Relaxed structures from a DFT study of the MnP-type NiSi(010) / 12.3 N atoms per nm² / MnP-type NiSi(010) junction

They can include metastable forms and reference structures, such as a clean host or a free molecule. Learned potentials proposed many of the starting structures, and made any amorphous part.

The stack (N7Ni57Si57), relaxed in r2SCAN under constraints:
121
Lattice="7.5598 0 0 0.6486 7.5319 0 0 0 38" pbc="T T F"
Si 1.579 0.156 6.5
Si 6.043 0.783 6.5
Ni 2.607 2.285 6.5
Ni 0.377 3.708 6.5
Si 5.684 3.922 6.5
Si 2.587 4.549 6.5
Ni 6.711 6.051 6.5
Ni 4.482 7.474 6.5
Ni 0 0 8.172
Si 4.124 1.502 8.172
Si 1.027 2.13 8.172
Ni 6.333 2.343 8.172
Ni 4.104 3.766 8.172
Si 0.668 5.268 8.172
Si 5.132 5.896 8.172
Ni 2.878 6.109 8.172
Si 1.579 0.156 9.844
Si 6.043 0.783 9.844
Ni 2.607 2.285 9.844
Ni 0.377 3.708 9.844
Si 5.684 3.922 9.844
Si 2.587 4.549 9.844
Ni 6.711 6.051 9.844
Ni 4.482 7.474 9.844
Si 4.134 1.547 11.445
Si 0.948 2.12 11.476
Ni 6.304 2.362 11.547
Ni 4.141 3.789 11.485
Si 5.192 5.867 11.523
Ni 2.869 6.081 11.545
Ni 8.163 7.512 11.49
Si 0.68 5.246 11.563
Ni 4.467 7.481 12.92
Ni 2.556 2.232 12.975
Si 1.494 0.216 13.171
Si 5.978 0.765 13.211
Ni 0.432 3.714 13.261
Si 5.716 3.948 13.254
Si 3.035 4.521 13.302
Ni 6.735 6.056 13.3
Si 3.941 1.704 14.652
Si 1.098 5.419 14.666
Ni 3.086 6.346 14.709
Ni 6.109 2.28 14.826
Ni 7.457 0.012 14.902
Ni 2.296 3.421 15.125
Ni 4.567 4.211 15.21
Si 5.43 6.31 15.185
Si 0.709 2.017 15.251
N 3.701 0.208 15.642
Ni 7.02 4.356 15.581
Si 5.856 2.527 17.108
Si 2.955 3.352 17.218
Si 3.698 0.484 17.349
Ni 5.645 5.394 17.33
Ni 0.792 0.782 17.428
N 4.613 3.651 17.688
N 5.291 0.972 17.788
Si 7.711 4.353 17.785
Si 7.076 7.145 17.829
N 1.887 4.612 17.906
N 2.659 1.729 17.999
N 7.378 2.652 18.06
Si 2.237 6.346 18.07
N 4.013 6.499 18.076
Ni 6.798 5.513 19.522
Ni 4.446 3.724 19.747
Ni 0.808 7.411 19.729
Si 3.227 1.728 19.781
Si 7.495 2.11 19.755
Si 4.292 5.951 19.774
Ni 5.417 1.181 19.86
Ni 1.951 5.131 19.934
Ni 1.591 1.447 21.316
Si 2.671 3.546 21.333
Si 6.757 7.15 21.349
Si 5.749 2.884 21.378
Ni 0.348 3.717 21.39
Si 2.282 6.712 21.388
Ni 4.45 7.506 21.396
Ni 5.641 5.132 21.57
Ni 5.432 1.299 23.03
Si 3.159 1.559 23.033
Si 7.636 2.167 23.036
Ni 1.982 5.092 23.045
Ni 4.189 3.652 23.085
Si 7.303 5.294 23.053
Si 4.145 5.952 23.078
Ni 0.749 7.44 23.058
Ni 1.586 1.385 24.718
Si 5.72 2.866 24.704
Si 2.611 3.503 24.722
Ni 0.364 3.722 24.717
Ni 5.7 5.145 24.708
Si 2.259 6.651 24.714
Si 6.718 7.281 24.713
Ni 4.463 7.501 24.73
Ni 5.424 1.321 26.382
Si 3.171 1.535 26.382
Si 7.634 2.162 26.382
Ni 4.198 3.664 26.382
Ni 1.969 5.087 26.382
Si 7.275 5.3 26.382
Si 4.179 5.928 26.382
Ni 0.742 7.43 26.382
Ni 1.591 1.379 28.054
Si 5.715 2.881 28.054
Si 2.619 3.509 28.054
Ni 0.365 3.722 28.054
Ni 5.695 5.145 28.054
Si 2.259 6.647 28.054
Si 6.723 7.274 28.054
Ni 4.469 7.488 28.054
Ni 5.424 1.321 29.726
Si 3.171 1.535 29.726
Si 7.634 2.162 29.726
Ni 4.198 3.664 29.726
Ni 1.969 5.087 29.726
Si 7.275 5.3 29.726
Si 4.179 5.928 29.726
Ni 0.742 7.43 29.726

The stack (N7Ni57Si57), relaxed in r2SCAN under constraints:
121
Lattice="7.5598 0 0 0.6486 7.5319 0 0 0 38" pbc="T T F"
Si 1.579 0.156 6.5
Si 6.043 0.783 6.5
Ni 2.607 2.285 6.5
Ni 0.377 3.708 6.5
Si 5.684 3.922 6.5
Si 2.587 4.549 6.5
Ni 6.711 6.051 6.5
Ni 4.482 7.474 6.5
Ni 0 0 8.172
Si 4.124 1.502 8.172
Si 1.027 2.13 8.172
Ni 6.333 2.343 8.172
Ni 4.104 3.766 8.172
Si 0.668 5.268 8.172
Si 5.132 5.896 8.172
Ni 2.878 6.109 8.172
Si 1.579 0.156 9.844
Si 6.043 0.783 9.844
Ni 2.607 2.285 9.844
Ni 0.377 3.708 9.844
Si 5.684 3.922 9.844
Si 2.587 4.549 9.844
Ni 6.711 6.051 9.844
Ni 4.482 7.474 9.844
Ni 0 0.001 11.503
Si 4.135 1.473 11.542
Si 1.007 2.118 11.483
Ni 6.326 2.338 11.496
Ni 4.114 3.774 11.53
Si 0.643 5.274 11.505
Ni 2.88 6.131 11.491
Si 5.144 5.929 11.55
Ni 2.581 2.294 13.088
Si 2.487 4.599 13.116
Si 1.601 0.188 13.176
Si 6.095 0.769 13.194
Ni 0.383 3.697 13.153
Si 5.709 3.905 13.176
Ni 6.735 6.013 13.227
Ni 4.534 7.473 13.272
Ni 3.956 3.806 14.584
Si 4.207 1.651 14.761
Ni 6.419 2.371 14.832
Ni 2.84 6.139 14.76
Ni 0.052 0.013 14.868
Si 1.132 2.176 14.916
Si 5.122 5.681 14.921
Si 0.778 5.193 14.981
Ni 4.484 7.445 16.112
Si 5.956 0.749 16.332
Ni 2.826 2.297 16.425
Ni 6.749 5.995 16.391
Si 1.656 0.155 16.477
Ni 0.436 3.644 16.498
Ni 5.261 3.926 16.521
Ni 2.64 4.86 16.841
N 1.053 0.382 18.103
Si 4.131 0.497 18.196
N 5.886 1.099 18.206
Si 3.706 3.636 18.314
N 7.265 5.918 18.409
N 5.443 3.896 18.474
Si 1.096 4.762 18.541
N 0.469 3.066 18.591
N 3.21 1.955 18.653
Si 7.802 7.5 18.911
Si 6.4 2.583 19.144
Si 1.516 1.711 19.157
N 4.625 6.62 19.18
Si 5.85 5.407 19.361
Ni 3.043 5.436 19.524
Ni 0.078 0.863 20.859
Ni 1.139 5.311 20.936
Si 2.775 3.853 21.203
Ni 4.518 6.599 21.26
Ni 2.478 1.593 21.394
Si 5.757 2.95 21.393
Si 2.386 6.984 21.408
Ni 6.5 5.089 21.528
Ni 0.467 3.06 21.581
Si 6.571 7.307 21.585
Si 3.999 0.644 22.973
Ni 4.027 2.923 22.951
Si 0.987 1.387 23.107
Ni 6.282 1.502 23.091
Si 4.983 5.064 23.108
Ni 2.81 5.338 23.1
Ni 0.643 6.768 23.083
Si 0.623 4.523 23.166
Ni 2.571 1.476 24.739
Si 5.587 3.073 24.709
Si 2.549 3.739 24.73
Ni 6.616 5.232 24.724
Si 6.618 7.493 24.743
Ni 0.31 2.903 24.767
Ni 4.42 6.672 24.767
Si 2.181 6.905 24.763
Si 4.057 0.696 26.416
Si 0.961 1.323 26.416
Ni 6.267 1.536 26.416
Ni 4.038 2.959 26.416
Si 0.602 4.462 26.416
Si 5.065 5.089 26.416
Ni 2.812 5.302 26.416
Ni 0.582 6.725 26.416
Ni 2.54 1.479 28.088
Ni 0.311 2.902 28.088
Si 5.617 3.115 28.088
Si 2.521 3.742 28.088
Ni 6.645 5.245 28.088
Ni 4.415 6.667 28.088
Si 2.162 6.881 28.088
Si 6.625 7.508 28.088
Si 4.057 0.696 29.76
Si 0.961 1.323 29.76
Ni 6.267 1.536 29.76
Ni 4.038 2.959 29.76
Si 0.602 4.462 29.76
Si 5.065 5.089 29.76
Ni 2.812 5.302 29.76
Ni 0.582 6.725 29.76

The stack (N7Ni57Si57), relaxed in r2SCAN under constraints:
121
Lattice="7.5598 0 0 0.6486 7.5319 0 0 0 38" pbc="T T F"
Si 1.579 0.156 6.5
Si 6.043 0.783 6.5
Ni 2.607 2.285 6.5
Ni 0.377 3.708 6.5
Si 5.684 3.922 6.5
Si 2.587 4.549 6.5
Ni 6.711 6.051 6.5
Ni 4.482 7.474 6.5
Ni 0 0 8.172
Si 4.124 1.502 8.172
Si 1.027 2.13 8.172
Ni 6.333 2.343 8.172
Ni 4.104 3.766 8.172
Si 0.668 5.268 8.172
Si 5.132 5.896 8.172
Ni 2.878 6.109 8.172
Si 1.579 0.156 9.844
Si 6.043 0.783 9.844
Ni 2.607 2.285 9.844
Ni 0.377 3.708 9.844
Si 5.684 3.922 9.844
Si 2.587 4.549 9.844
Ni 6.711 6.051 9.844
Ni 4.482 7.474 9.844
Si 4.14 1.479 11.525
Si 0.983 2.113 11.468
Ni 6.311 2.348 11.531
Ni 4.124 3.78 11.494
Si 0.654 5.265 11.535
Si 5.137 5.929 11.537
Ni 2.874 6.11 11.499
Ni 8.188 7.528 11.504
Ni 2.603 2.294 13.028
Si 1.578 0.083 13.173
Si 6.013 0.787 13.204
Ni 0.372 3.686 13.16
Si 5.697 3.951 13.213
Si 2.712 4.551 13.176
Ni 6.664 6.063 13.244
Ni 4.482 7.519 13.292
Si 0.891 1.888 14.633
Ni 6.266 2.318 14.805
Si 0.607 5.335 14.777
Ni 2.812 6.096 14.781
Ni 8.128 7.484 14.837
Ni 4.275 3.822 14.913
Si 3.799 1.639 14.973
Si 5.025 5.924 15.038
Ni 1.923 3.757 15.264
Ni 5.314 0.251 15.818
N 2.21 1.838 15.815
Si 0.778 7.367 17.117
Si 4.265 3.663 17.218
Ni 4.304 6.428 17.244
Si 1.485 4.465 17.327
Si 2.137 1.701 17.506
Ni 6.79 1.847 17.578
N 3.107 4.842 17.85
N 7.896 5.751 17.783
N 1.747 0.095 17.92
Si 4.871 0.75 17.999
N 3.725 2.121 17.978
N 1.045 2.9 18.138
N 5.827 3.791 18.072
Si 6.198 5.497 18.197
Ni 5.05 6.694 19.639
Si 2.548 7.139 19.66
Si 5.844 3.264 19.806
Ni 2.759 4.923 19.835
Ni 7.889 6.284 19.785
Si 1.538 2.923 19.895
Ni 5.967 1.065 19.963
Ni 3.737 2.426 19.992
Si 7.522 0.271 21.373
Ni 2.066 1.151 21.386
Ni 7.462 2.617 21.395
Si 4.084 4.112 21.449
Si 0.957 4.802 21.365
Ni 6.234 4.934 21.371
Si 4.334 0.812 21.452
Ni 3.903 6.342 21.656
Ni 5.967 1.093 23.052
Ni 3.729 2.51 23.074
Si 1.464 2.746 23.076
Si 5.953 3.38 23.061
Ni 2.473 4.852 23.13
Ni 7.836 6.275 23.128
Si 5.61 6.472 23.088
Si 2.412 7.167 23.126
Si 4.382 0.953 24.734
Si 4.019 4.072 24.744
Ni 3.998 6.349 24.733
Si 7.461 0.329 24.761
Ni 2.116 1.172 24.775
Ni 7.44 2.584 24.751
Si 0.909 4.691 24.771
Ni 6.219 4.919 24.773
Ni 5.95 1.097 26.422
Ni 3.721 2.52 26.422
Si 1.467 2.733 26.422
Si 5.931 3.361 26.422
Ni 2.494 4.863 26.422
Ni 7.825 6.286 26.422
Si 5.571 6.499 26.422
Si 2.475 7.127 26.422
Si 7.467 0.314 28.094
Si 4.371 0.941 28.094
Ni 2.117 1.155 28.094
Ni 7.448 2.578 28.094
Si 4.011 4.08 28.094
Si 0.915 4.707 28.094
Ni 6.221 4.921 28.094
Ni 3.992 6.344 28.094
Ni 5.95 1.097 29.766
Ni 3.721 2.52 29.766
Si 1.467 2.733 29.766
Si 5.931 3.361 29.766
Ni 2.494 4.863 29.766
Ni 7.825 6.286 29.766
Si 5.571 6.499 29.766
Si 2.475 7.127 29.766

The stack (N7Ni56Si56), relaxed in r2SCAN under constraints:
119
Lattice="7.5598 0 0 0.6486 7.5319 0 0 0 38" pbc="T T F"
Si 1.579 0.156 6.5
Si 6.043 0.783 6.5
Ni 2.607 2.285 6.5
Ni 0.377 3.708 6.5
Si 5.684 3.922 6.5
Si 2.587 4.549 6.5
Ni 6.711 6.051 6.5
Ni 4.482 7.474 6.5
Ni 0 0 8.172
Si 4.124 1.502 8.172
Si 1.027 2.13 8.172
Ni 6.333 2.343 8.172
Ni 4.104 3.766 8.172
Si 0.668 5.268 8.172
Si 5.132 5.896 8.172
Ni 2.878 6.109 8.172
Si 1.579 0.156 9.844
Si 6.043 0.783 9.844
Ni 2.607 2.285 9.844
Ni 0.377 3.708 9.844
Si 5.684 3.922 9.844
Si 2.587 4.549 9.844
Ni 6.711 6.051 9.844
Ni 4.482 7.474 9.844
Ni 7.557 0 11.504
Si 4.128 1.499 11.523
Si 1.03 2.119 11.5
Ni 6.33 2.344 11.521
Ni 4.101 3.768 11.508
Si 0.65 5.264 11.525
Si 5.125 5.901 11.525
Ni 2.867 6.113 11.521
Si 1.569 0.215 13.187
Si 6.087 0.766 13.165
Ni 2.6 2.307 13.179
Ni 0.369 3.655 13.169
Si 5.675 3.866 13.209
Si 2.562 4.546 13.17
Ni 6.715 6.008 13.187
Ni 4.451 7.502 13.198
Si 4.953 5.788 14.694
Ni 0.084 0.006 14.792
Ni 6.26 2.31 14.84
Ni 4.062 3.798 14.817
Si 0.689 5.178 14.818
Ni 2.767 6.12 14.783
Si 3.805 1.558 15.019
Si 1.073 2.132 14.984
Ni 5.373 0.023 15.237
Ni 7.715 3.637 16.432
Ni 2.648 2.412 16.729
Ni 4.015 7.473 16.764
Si 4.839 4.478 16.936
Si 2.178 5.523 16.979
Si 5.679 1.706 17.099
Si 6.871 6.529 17.109
N 1.01 6.768 17.418
N 6.441 4.904 17.456
Si 1.082 0.835 17.576
N 7.3 1.977 17.576
N 1.692 4.012 17.637
N 3.778 5.707 17.606
N 4.517 2.917 17.732
N 5.276 0.221 17.96
Si 1.168 3.998 19.297
Ni 2.387 0.633 19.422
Ni 6.493 4.349 19.441
Ni 7.728 1.985 19.483
Si 4.38 3.401 19.457
Si 4.58 0.167 19.553
Ni 4.137 5.682 19.557
Si 2.602 6.532 20.929
Ni 4.015 1.859 21.041
Si 1.73 2.048 21.03
Si 6.221 2.724 21.02
Ni 2.718 4.147 20.979
Ni 0.58 5.55 21.048
Si 5.91 5.843 20.997
Ni 6.208 0.44 21.199
Ni 4.235 5.699 22.607
Si 4.592 0.273 22.719
Ni 2.366 0.496 22.714
Ni 7.709 1.907 22.72
Si 4.279 3.426 22.685
Si 1.181 4.032 22.687
Ni 6.476 4.254 22.737
Si 0.845 7.143 22.668
Ni 6.206 0.415 24.336
Si 5.809 5.827 24.333
Si 2.745 6.447 24.347
Ni 3.977 1.854 24.376
Si 1.726 2.077 24.358
Si 6.177 2.681 24.363
Ni 2.76 4.194 24.355
Ni 0.527 5.613 24.363
Si 4.629 0.275 26.021
Ni 2.375 0.489 26.021
Ni 7.706 1.912 26.021
Si 4.269 3.414 26.021
Si 1.173 4.041 26.021
Ni 6.479 4.255 26.021
Ni 4.25 5.677 26.021
Si 0.814 7.18 26.021
Ni 6.208 0.431 27.693
Ni 3.979 1.854 27.693
Si 1.725 2.067 27.693
Si 6.189 2.695 27.693
Ni 2.752 4.197 27.693
Ni 0.523 5.62 27.693
Si 5.829 5.833 27.693
Si 2.733 6.46 27.693
Si 4.629 0.275 29.365
Ni 2.375 0.489 29.365
Ni 7.706 1.912 29.365
Si 4.269 3.414 29.365
Si 1.173 4.041 29.365
Ni 6.479 4.255 29.365
Ni 4.25 5.677 29.365
Si 0.814 7.18 29.365

The stack (N7Ni56Si56), relaxed in r2SCAN under constraints:
119
Lattice="7.5598 0 0 0.6486 7.5319 0 0 0 38" pbc="T T F"
Si 1.579 0.156 6.5
Si 6.043 0.783 6.5
Ni 2.607 2.285 6.5
Ni 0.377 3.708 6.5
Si 5.684 3.922 6.5
Si 2.587 4.549 6.5
Ni 6.711 6.051 6.5
Ni 4.482 7.474 6.5
Ni 0 0 8.172
Si 4.124 1.502 8.172
Si 1.027 2.13 8.172
Ni 6.333 2.343 8.172
Ni 4.104 3.766 8.172
Si 0.668 5.268 8.172
Si 5.132 5.896 8.172
Ni 2.878 6.109 8.172
Si 1.579 0.156 9.844
Si 6.043 0.783 9.844
Ni 2.607 2.285 9.844
Ni 0.377 3.708 9.844
Si 5.684 3.922 9.844
Si 2.587 4.549 9.844
Ni 6.711 6.051 9.844
Ni 4.482 7.474 9.844
Ni 7.557 0.002 11.512
Si 4.133 1.482 11.53
Si 1.014 2.117 11.495
Ni 6.333 2.337 11.515
Ni 4.114 3.774 11.548
Si 0.667 5.273 11.502
Si 5.134 5.915 11.52
Ni 2.876 6.131 11.481
Ni 2.587 2.277 13.108
Si 2.511 4.619 13.138
Si 1.584 0.157 13.203
Si 6.062 0.767 13.196
Ni 0.399 3.714 13.174
Si 5.736 3.927 13.162
Ni 6.732 6.042 13.181
Ni 4.504 7.447 13.215
Ni 4.013 3.76 14.536
Si 4.18 1.543 14.817
Ni 6.358 2.348 14.802
Ni 0.023 0.061 14.926
Si 1.108 2.148 14.868
Si 0.703 5.281 14.912
Si 5.152 5.773 14.892
Ni 2.845 6.121 14.895
Ni 4.508 7.391 16.291
Ni 0.544 3.661 16.397
Si 1.68 0.322 16.491
Si 5.899 0.767 16.463
Ni 2.875 2.32 16.472
Ni 5.111 4.084 16.498
Ni 6.765 6.017 16.452
Si 2.687 4.58 16.577
Si 6.862 4.393 18.144
N 1.099 0.334 18.171
N 5.932 1.301 18.153
N 2.61 5.15 18.274
N 3.21 2.187 18.392
N 0.377 3.104 18.412
N 5.179 4.12 18.426
N 7.38 5.947 18.547
Si 7.517 1.515 18.892
Si 4.785 2.453 18.921
Si 1.455 6.316 18.97
Si 4.137 5.498 19.148
Ni 2.886 0.533 19.309
Ni 5.943 6.996 19.355
Ni 2.038 3.382 19.457
Ni 7.01 0.757 21.027
Si 4.634 0.899 20.974
Si 1.617 1.589 20.992
Ni 5.667 2.982 21.092
Si 1.323 4.682 21.116
Si 5.7 5.38 21.101
Ni 2.271 6.761 21.057
Ni 3.582 4.481 21.194
Ni 7.219 4.542 22.635
Ni 3.096 0.788 22.688
Si 7.263 2.279 22.666
Si 4.141 2.856 22.718
Ni 1.905 3.109 22.743
Si 3.813 6.082 22.728
Si 0.696 6.687 22.668
Ni 6.012 6.945 22.717
Ni 5.733 3.062 24.349
Ni 6.955 0.728 24.363
Si 4.689 0.941 24.38
Si 1.592 1.558 24.384
Ni 3.503 4.495 24.36
Si 1.228 4.707 24.351
Si 5.724 5.332 24.358
Ni 2.263 6.832 24.37
Ni 3.117 0.786 26.036
Si 7.241 2.288 26.036
Si 4.144 2.916 26.036
Ni 1.891 3.129 26.036
Ni 7.221 4.552 26.036
Si 3.785 6.054 26.036
Si 0.689 6.682 26.036
Ni 5.995 6.895 26.036
Ni 6.95 0.728 27.708
Si 4.696 0.942 27.708
Si 1.6 1.569 27.708
Ni 5.724 3.071 27.708
Ni 3.495 4.494 27.708
Si 1.241 4.708 27.708
Si 5.704 5.335 27.708
Ni 2.268 6.837 27.708
Ni 3.117 0.786 29.38
Si 7.241 2.288 29.38
Si 4.144 2.916 29.38
Ni 1.891 3.129 29.38
Ni 7.221 4.552 29.38
Si 3.785 6.054 29.38
Si 0.689 6.682 29.38
Ni 5.995 6.895 29.38

The stack (N7Ni57Si57), relaxed in r2SCAN under constraints:
121
Lattice="7.5598 0 0 0.6486 7.5319 0 0 0 38" pbc="T T F"
Si 1.579 0.156 6.5
Si 6.043 0.783 6.5
Ni 2.607 2.285 6.5
Ni 0.377 3.708 6.5
Si 5.684 3.922 6.5
Si 2.587 4.549 6.5
Ni 6.711 6.051 6.5
Ni 4.482 7.474 6.5
Ni 0 0 8.172
Si 4.124 1.502 8.172
Si 1.027 2.13 8.172
Ni 6.333 2.343 8.172
Ni 4.104 3.766 8.172
Si 0.668 5.268 8.172
Si 5.132 5.896 8.172
Ni 2.878 6.109 8.172
Si 1.579 0.156 9.844
Si 6.043 0.783 9.844
Ni 2.607 2.285 9.844
Ni 0.377 3.708 9.844
Si 5.684 3.922 9.844
Si 2.587 4.549 9.844
Ni 6.711 6.051 9.844
Ni 4.482 7.474 9.844
Ni 0.004 0.002 11.51
Si 4.129 1.498 11.521
Si 1.023 2.126 11.501
Ni 6.326 2.349 11.517
Ni 4.094 3.768 11.5
Si 0.659 5.266 11.519
Si 5.122 5.895 11.514
Ni 2.871 6.107 11.514
Si 1.593 0.176 13.177
Si 6.08 0.767 13.16
Ni 2.599 2.31 13.157
Ni 0.36 3.682 13.174
Si 5.662 3.883 13.198
Si 2.58 4.562 13.202
Ni 6.709 5.994 13.16
Ni 4.465 7.495 13.2
Si 4.957 5.789 14.712
Ni 0.718 7.47 14.732
Si 0.958 2.074 14.825
Ni 6.241 2.324 14.848
Ni 4.088 3.805 14.849
Si 0.703 5.173 14.877
Ni 2.774 6.11 14.874
Si 3.885 1.551 14.976
Ni 5.414 0.009 15.255
Ni 2.484 2.435 16.391
Ni 7.798 3.542 16.49
Ni 4.088 7.402 16.803
Si 4.956 4.366 16.97
Si 2.349 5.464 17.043
Si 7.014 6.437 17.036
Si 5.858 1.619 17.113
Si 1.333 0.8 17.492
N 6.574 4.82 17.459
N 7.476 1.835 17.623
N 1.814 3.935 17.662
N 3.929 5.602 17.704
N 1.123 6.649 17.775
N 5.355 0.107 17.887
N 4.765 2.822 17.86
Ni 2.918 2.362 18.752
Si 1.354 3.875 19.386
Si 4.809 0.007 19.549
Ni 6.747 4.27 19.51
Ni 0.454 1.754 19.556
Si 4.756 3.326 19.592
Ni 4.416 5.547 19.635
Si 1.131 6.97 19.588
Ni 2.575 0.253 19.681
Ni 6.481 0.245 21.111
Ni 4.291 1.673 21.082
Si 6.538 2.552 21.087
Ni 2.999 3.934 21.082
Ni 0.799 5.391 21.141
Si 1.997 1.871 21.166
Si 6.098 5.657 21.151
Si 2.958 6.193 21.207
Si 4.903 0.096 22.785
Ni 2.642 0.292 22.809
Ni 0.398 1.709 22.844
Si 4.548 3.207 22.783
Si 1.453 3.822 22.792
Ni 6.752 4.062 22.83
Ni 4.525 5.473 22.834
Si 1.071 6.972 22.807
Ni 6.475 0.227 24.478
Ni 4.255 1.65 24.47
Si 2.001 1.87 24.477
Si 6.443 2.495 24.48
Ni 3.026 3.989 24.47
Ni 0.796 5.411 24.479
Si 6.104 5.644 24.481
Si 2.995 6.255 24.471
Si 4.897 0.074 26.14
Ni 2.643 0.288 26.14
Ni 0.414 1.711 26.14
Si 4.537 3.213 26.14
Si 1.441 3.84 26.14
Ni 6.747 4.054 26.14
Ni 4.518 5.477 26.14
Si 1.082 6.979 26.14
Ni 6.476 0.23 27.812
Ni 4.247 1.653 27.812
Si 1.993 1.866 27.812
Si 6.457 2.494 27.812
Ni 3.021 3.996 27.812
Ni 0.791 5.419 27.812
Si 6.097 5.632 27.812
Si 3.001 6.26 27.812
Si 4.897 0.074 29.484
Ni 2.643 0.288 29.484
Ni 0.414 1.711 29.484
Si 4.537 3.213 29.484
Si 1.441 3.84 29.484
Ni 6.747 4.054 29.484
Ni 4.518 5.477 29.484
Si 1.082 6.979 29.484

The stack (N7Ni58Si58), relaxed in r2SCAN under constraints:
123
Lattice="7.5598 0 0 0.6486 7.5319 0 0 0 38" pbc="T T F"
Si 1.579 0.156 6.5
Si 6.043 0.783 6.5
Ni 2.607 2.285 6.5
Ni 0.377 3.708 6.5
Si 5.684 3.922 6.5
Si 2.587 4.549 6.5
Ni 6.711 6.051 6.5
Ni 4.482 7.474 6.5
Ni 0 0 8.172
Si 4.124 1.502 8.172
Si 1.027 2.13 8.172
Ni 6.333 2.343 8.172
Ni 4.104 3.766 8.172
Si 0.668 5.268 8.172
Si 5.132 5.896 8.172
Ni 2.878 6.109 8.172
Si 1.579 0.156 9.844
Si 6.043 0.783 9.844
Ni 2.607 2.285 9.844
Ni 0.377 3.708 9.844
Si 5.684 3.922 9.844
Si 2.587 4.549 9.844
Ni 6.711 6.051 9.844
Ni 4.482 7.474 9.844
Ni 0.012 0.013 11.527
Si 4.146 1.468 11.531
Si 1.026 2.101 11.497
Ni 6.325 2.344 11.5
Ni 4.094 3.761 11.494
Si 0.683 5.286 11.482
Si 5.107 5.909 11.511
Ni 2.872 6.132 11.519
Ni 2.62 2.268 13.117
Ni 0.361 3.708 13.071
Ni 6.711 6.054 13.114
Si 6.109 0.808 13.212
Si 5.633 3.922 13.191
Si 2.534 4.571 13.164
Si 1.612 0.136 13.267
Ni 4.539 7.47 13.263
Ni 7.53 0.006 14.848
Si 4.282 1.582 14.795
Ni 6.459 2.456 14.775
Ni 3.918 3.772 14.817
Si 1.35 2.671 14.94
Si 0.549 5.241 14.869
Si 5.354 5.703 14.942
Ni 2.686 6.03 14.894
Ni 4.278 7.364 15.964
Ni 5.754 0.94 16.526
Si 1.441 0.089 16.576
Ni 1.857 4.249 16.611
Ni 6.805 4.626 16.595
Ni 3.036 2.065 16.687
Ni 0.335 2.094 16.771
Ni 4.226 5.066 16.801
Si 5.205 3.041 16.988
Si 4.801 7.507 18.072
N 5.837 0.34 18.423
N 1.723 6.979 18.377
Si 0.825 3.776 18.585
N 7.047 5.013 18.594
Si 2.731 5.416 18.551
N 4.458 5.859 18.671
N 3.139 1.224 18.823
N 0.363 2.061 18.778
N 5.246 3.006 18.904
Si 7.591 6.628 19.042
Si 1.547 0.861 19.493
Si 6.369 1.704 19.57
Si 5.559 4.685 19.56
Si 3.676 2.617 19.784
Ni 2.226 4.201 20.257
Ni 7.353 7.376 21.11
Ni 7.617 4.211 21.323
Si 1.361 5.91 21.525
Ni 1.494 0.489 21.75
Si 1.56 2.645 21.698
Ni 5.395 4.255 21.797
Si 5.493 6.468 21.777
Ni 6.729 2.016 21.887
Si 4.52 2.132 21.875
Ni 3.454 5.718 21.93
Si 7.485 0.377 23.408
Ni 5.205 0.573 23.44
Ni 1.711 4.345 23.41
Ni 7.088 5.829 23.373
Si 3.637 7.28 23.443
Ni 2.904 1.97 23.493
Si 7.028 3.575 23.462
Si 3.938 4.082 23.47
Ni 1.464 0.521 25.125
Ni 6.799 1.94 25.074
Si 4.542 2.138 25.11
Si 1.411 2.808 25.089
Ni 5.551 4.277 25.129
Ni 3.336 5.71 25.105
Si 1.077 5.924 25.069
Si 5.573 6.534 25.083
Si 7.433 0.361 26.767
Ni 5.18 0.574 26.767
Ni 2.95 1.997 26.767
Si 7.074 3.499 26.767
Si 3.978 4.127 26.767
Ni 1.724 4.34 26.767
Ni 7.055 5.763 26.767
Si 3.618 7.265 26.767
Ni 1.453 0.517 28.439
Ni 6.783 1.939 28.439
Si 4.53 2.153 28.439
Si 1.434 2.78 28.439
Ni 5.557 4.282 28.439
Ni 3.328 5.705 28.439
Si 1.074 5.919 28.439
Si 5.538 6.546 28.439
Si 7.433 0.361 30.111
Ni 5.18 0.574 30.111
Ni 2.95 1.997 30.111
Si 7.074 3.499 30.111
Si 3.978 4.127 30.111
Ni 1.724 4.34 30.111
Ni 7.055 5.763 30.111
Si 3.618 7.265 30.111
